Relaxed point defects in Sr2OCl2 (Ibam)

Each is one defect in a periodic cell, named by the atoms that it adds and removes. Nearby atoms may have rearranged, and its site needn't be the most stable one. Unless it was free, the lattice is the bulk crystal's, which may come from another functional.

One Sr vacancy (Cl20O10Sr19, charge -2), loosely relaxed in r2SCAN+rVV10:
49
Lattice="0 -11.4173 0 3.4629 -5.7086 9.274 -10.3886 -5.7086 3.0913" pbc="T T T"
O -3.451 -5.745 1.55
O -0.194 -11.582 1.713
Cl -9.471 -12.998 3.041
Cl -0.937 -7.37 2.968
Cl -5.894 -15.417 3.094
Sr -5.57 -12.543 3.096
Sr -8.311 -10.297 3.099
Sr -1.341 -10.298 3.125
Cl -4.378 -9.721 3.068
Cl -7.866 -7.417 3.108
Sr -4.891 -6.808 3.081
Sr -2.118 -4.595 3.092
Cl 0.896 -3.99 3.098
Cl -2.636 -13.115 3.303
O -6.904 -11.416 4.634
O -3.461 -5.752 4.639
O 0.089 -11.397 4.669
Cl 0.747 -7.448 5.969
Sr -8.948 -18.122 6.055
Sr -8.3 -12.545 6.139
Cl -2.514 -9.791 6.063
Sr 2.033 -4.633 6.136
Sr -4.805 -15.994 6.167
Cl -1.003 -15.477 6.173
Sr -1.281 -12.538 6.163
Sr -5.538 -10.323 6.189
Sr 1.451 -10.299 6.201
Cl -5.943 -7.406 6.158
Sr -2.17 -6.883 6.211
Cl -4.332 -13.098 6.333
Cl -7.711 -15.407 6.418
O -6.931 -11.415 7.682
O 0.045 -11.419 7.741
O -3.511 -17.146 7.754
Cl -4.257 -9.691 9.032
Cl -7.83 -18.834 9.238
Cl 0.815 -15.428 9.218
Sr -2.129 -16.002 9.27
Cl -2.493 -13.09 9.328
Sr 1.426 -12.567 9.292
Sr -1.314 -10.309 9.29
Cl 2.482 -9.712 9.322
Cl -0.894 -7.385 9.253
Sr 2.137 -6.768 9.287
Sr -4.863 -18.261 9.362
Cl -5.929 -15.393 9.419
Sr -5.519 -12.402 9.372
O -7.17 -11.612 10.629
O -3.437 -17.123 10.828

One Sr vacancy (Cl20O10Sr19), relaxed in r2SCAN+rVV10:
49
Lattice="0 -11.4173 0 3.4629 -5.7086 9.274 -10.3886 -5.7086 3.0913" pbc="T T T"
O -0.077 -11.503 0.754
O -3.417 -5.864 1.427
Sr -1.263 -10.15 2.616
Cl -2.472 -13.066 2.877
Cl -4.237 -9.799 3.033
Sr -2.113 -4.675 3.018
Cl -5.734 -15.451 3.051
Cl -9.597 -13.135 3.1
Cl -7.714 -7.613 3.1
Sr -4.789 -6.876 3.074
Cl 0.957 -3.895 3.139
Sr -5.591 -12.54 3.246
Sr -8.385 -10.443 3.326
Cl -0.779 -7.39 3.338
O 0.044 -11.348 4.147
O -3.417 -5.765 4.633
O -6.901 -11.437 4.893
Sr -8.888 -18.114 5.668
Sr -1.291 -12.491 5.794
Sr 1.355 -10.285 5.873
Cl -4.239 -13.08 6.045
Sr -4.804 -15.988 6.133
Cl -0.858 -15.427 6.144
Cl -2.527 -9.738 6.138
Cl -7.756 -15.381 6.201
Cl -5.992 -7.407 6.153
Sr -2.133 -6.814 6.27
Cl 0.95 -7.349 6.414
Sr -8.225 -12.492 6.491
Sr -5.515 -10.339 6.468
Sr 2.132 -4.485 6.531
O -0.003 -11.406 7.463
O -3.537 -17.07 7.793
O -6.897 -11.411 8.17
Sr 1.356 -12.548 9.027
Cl -7.877 -18.775 9.147
Cl 0.762 -15.498 9.212
Cl -2.653 -13.063 9.247
Sr -1.391 -10.423 9.157
Cl 2.498 -9.793 9.347
Cl -4.36 -9.699 9.268
Cl -1.274 -7.473 9.292
Sr 1.567 -7.127 9.279
Sr -4.869 -18.211 9.413
Sr -2.256 -15.943 9.4
Cl -6.06 -15.298 9.386
Sr -5.489 -12.403 9.842
O -3.515 -17.105 10.981
O -7.007 -11.506 11.613

One Sr vacancy (Cl20O10Sr19, charge -1, atomic moments summing to 0.8 μB), relaxed in r2SCAN+rVV10:
49
Lattice="0 -11.4173 0 3.4629 -5.7086 9.274 -10.3886 -5.7086 3.0913" pbc="T T T"
O -0.199 -11.589 1.528
O -3.443 -5.788 1.536
Sr -1.369 -10.252 3.048
Cl -5.848 -15.419 3.099
Cl -2.583 -13.089 3.131
Cl -9.492 -13.015 3.051
Sr -5.573 -12.532 3.132
Cl -4.368 -9.732 3.055
Cl -7.861 -7.421 3.097
Cl -0.877 -7.368 3.084
Sr -4.883 -6.825 3.096
Sr -2.13 -4.617 3.09
Sr -8.32 -10.307 3.154
Cl 0.922 -3.977 3.161
O 0.064 -11.411 4.521
O -3.453 -5.762 4.65
O -6.908 -11.419 4.706
Sr -8.906 -18.149 5.983
Cl -2.498 -9.785 6.02
Sr -1.295 -12.539 6.075
Sr 1.414 -10.313 6.122
Cl -5.952 -7.423 6.13
Sr -4.817 -16.005 6.164
Cl -0.981 -15.473 6.186
Sr -8.275 -12.547 6.222
Cl 0.818 -7.413 6.192
Sr -2.168 -6.876 6.238
Sr 2.034 -4.575 6.192
Cl -4.313 -13.1 6.271
Sr -5.532 -10.334 6.258
Cl -7.742 -15.426 6.38
O 0.038 -11.445 7.674
O -3.526 -17.132 7.769
O -6.921 -11.437 7.824
Cl -4.267 -9.708 9.054
Cl -7.833 -18.816 9.177
Cl 0.822 -15.466 9.229
Sr -2.159 -15.99 9.3
Cl -2.513 -13.085 9.318
Sr 1.408 -12.578 9.254
Sr -1.313 -10.347 9.267
Cl -1.047 -7.42 9.286
Sr 1.893 -6.911 9.269
Sr -4.852 -18.255 9.386
Cl -5.971 -15.377 9.429
Cl 2.479 -9.749 9.359
Sr -5.467 -12.426 9.455
O -7.149 -11.581 10.811
O -3.458 -17.105 10.873

One Sr vacancy (Cl20O10Sr19, charge +1, atomic moments summing to 0.8 μB), loosely relaxed in r2SCAN+rVV10:
49
Lattice="0 -11.4173 0 3.4629 -5.7086 9.274 -10.3886 -5.7086 3.0913" pbc="T T T"
O 0.024 -11.519 0.9
O -3.398 -5.933 1.473
Cl -2.474 -13.053 2.921
Sr -1.355 -10.119 2.922
Cl -4.28 -9.804 2.856
Cl -5.729 -15.454 3.027
Cl -7.817 -7.545 3.142
Sr -4.848 -6.903 3.09
Sr -2.148 -4.701 3.062
Cl -9.549 -13.121 3.164
Sr -5.619 -12.54 3.168
Sr -8.381 -10.392 3.236
Cl 0.948 -3.956 3.219
Cl -0.711 -7.356 3.391
O 0.048 -11.371 4.268
O -3.452 -5.818 4.633
O -6.9 -11.384 4.802
Sr -1.344 -12.479 5.931
Cl -2.513 -9.747 5.893
Sr -8.785 -18.192 5.969
Sr 1.338 -10.243 5.99
Sr 1.843 -4.423 6.043
Sr -4.797 -15.991 6.126
Cl -4.332 -13.072 6.098
Cl -1.081 -15.401 6.155
Cl -5.927 -7.449 6.173
Cl -7.748 -15.468 6.258
Sr -8.152 -12.591 6.327
Sr -2.181 -6.852 6.273
Sr -5.506 -10.34 6.377
Cl 0.974 -7.284 6.49
O -0.004 -11.392 7.547
O -3.559 -17.094 7.782
O -6.923 -11.413 8.083
Cl -7.888 -18.739 9.113
Cl 0.946 -15.583 9.053
Sr 1.397 -12.571 9.077
Cl -4.301 -9.728 9.145
Cl -2.629 -13.072 9.19
Sr -2.237 -15.959 9.338
Sr -1.355 -10.441 9.274
Cl -1.293 -7.49 9.303
Sr 1.49 -7.085 9.344
Sr -4.873 -18.236 9.383
Cl -6.069 -15.284 9.421
Cl 2.467 -9.731 9.384
Sr -5.444 -12.402 9.657
O -3.531 -17.091 10.923
O -6.781 -11.542 11.914

One Sr vacancy (Cl20O10Sr19, charge +2), loosely relaxed in r2SCAN+rVV10:
49
Lattice="0 -11.4173 0 3.4629 -5.7086 9.274 -10.3886 -5.7086 3.0913" pbc="T T T"
O 0.023 -11.248 1.24
O -3.502 -5.735 1.55
Cl -0.616 -7.373 2.584
Cl -2.405 -13.032 2.849
Cl -9.744 -16.216 3.055
Cl -5.989 -15.426 3.144
Sr -5.574 -12.567 3.143
Sr -1.453 -10.15 3.138
Cl -4.463 -9.721 3.054
Cl -7.929 -7.431 3.11
Sr -4.907 -6.765 3.132
Sr -2.059 -4.655 3.052
Sr -8.311 -10.303 3.162
Cl 1.034 -3.945 3.222
O 0.054 -11.417 4.44
O -3.383 -5.768 4.63
O -6.984 -11.491 4.712
Cl -2.49 -9.666 5.945
Sr -8.876 -18.173 6.014
Sr -4.772 -15.951 6.111
Sr -1.351 -12.486 6.069
Sr 1.418 -10.336 6.12
Sr 2.037 -4.43 6.101
Cl -0.896 -15.387 6.171
Cl -4.325 -13.026 6.157
Sr -5.557 -10.287 6.209
Cl -7.759 -15.475 6.348
Cl -6.011 -7.365 6.287
Cl 1.015 -7.325 6.328
Sr -2.07 -6.761 6.271
Sr -8.149 -12.599 6.375
O -3.454 -17.022 7.733
O -0.036 -11.375 7.652
O -6.858 -11.389 7.927
Cl -4.327 -9.72 9.084
Sr -4.788 -18.244 9.187
Sr 1.156 -12.63 9.241
Sr 1.738 -7.062 9.238
Cl 0.867 -15.625 9.271
Cl -2.462 -13.104 9.26
Sr -5.339 -12.48 9.343
Sr -1.408 -10.318 9.285
Cl -1.103 -7.417 9.256
Sr -2.186 -15.987 9.398
Cl -5.97 -15.334 9.41
Cl 2.546 -9.843 9.362
Cl -7.66 -18.773 9.728
O -3.571 -17.225 10.897
O -6.882 -11.265 11.059
